Relaxed crystal structures

CsAlF3 (I4mm), relaxed in r2SCAN:
{"group": "I4mm", "cell": {"a": 6.4, "c": 9.708}, "sites": [["Al", "2a", 0, 0, -0.004], ["Al", "2a", 0, 0, 0.5], ["Cs", "4b", 0, 0.5, 0.2478], ["F", "2a", 0, 0, 0.3195], ["F", "2a", 0, 0, 0.8193], ["F", "8c", 0.1924, 0.1924, 0.0308]]}

Cs3AlF6 (R-3c), relaxed in r2SCAN:
{"group": "R-3c", "cell": {"a": 10.416, "c": 13.754}, "sites": [["Cs", "18e", 0.3213, 0, 0.25], ["Al", "6b", 0, 0, 0], ["F", "36f", 0.143, -0.0014, 0.0763]]}

Cs5Al2F11 (P4mm), relaxed in r2SCAN:
{"group": "P4mm", "cell": {"a": 6.69, "c": 7.761}, "sites": [["Al", "1a", 0, 0, 0], ["Al", "1a", 0, 0, 0.5039], ["F", "1a", 0, 0, 0.2485], ["F", "1a", 0, 0, 0.7549], ["F", "4d", 0.1898, 0.1898, -0.0033], ["F", "4d", 0.1878, 0.1878, 0.5074], ["Cs", "2c", 0.5, 0, 0.262], ["Cs", "2c", 0.5, 0, 0.7342], ["Cs", "1b", 0.5, 0.5, 0.9702], ["F", "1b", 0.5, 0.5, 0.2915]]}

KAl2F7 (I4/mmm), relaxed in r2SCAN:
{"group": "I4/mmm", "cell": {"a": 3.68, "c": 15.573}, "sites": [["K", "2b", 0, 0, 0.5], ["Al", "4e", 0, 0, 0.1423], ["F", "2a", 0, 0, 0], ["F", "8g", 0, 0.5, 0.12], ["F", "4e", 0, 0, 0.248]]}

NaAl2F7 (I4/mmm), relaxed in r2SCAN:
{"group": "I4/mmm", "cell": {"a": 3.677, "c": 14.57}, "sites": [["Na", "2b", 0, 0, 0.5], ["Al", "4e", 0, 0, 0.1354], ["F", "2a", 0, 0, 0], ["F", "8g", 0, 0.5, 0.1117], ["F", "4e", 0, 0, 0.2486]]}

Cs2AlF5 (P4/mmm), relaxed in PBEsol:
{"group": "P4/mmm", "cell": {"a": 6.53, "c": 3.841}, "sites": [["Cs", "2e", 0, 0.5, 0.5], ["Al", "1a", 0, 0, 0], ["F", "1b", 0, 0, 0.5], ["F", "4j", 0.1946, 0.1946, 0]]}
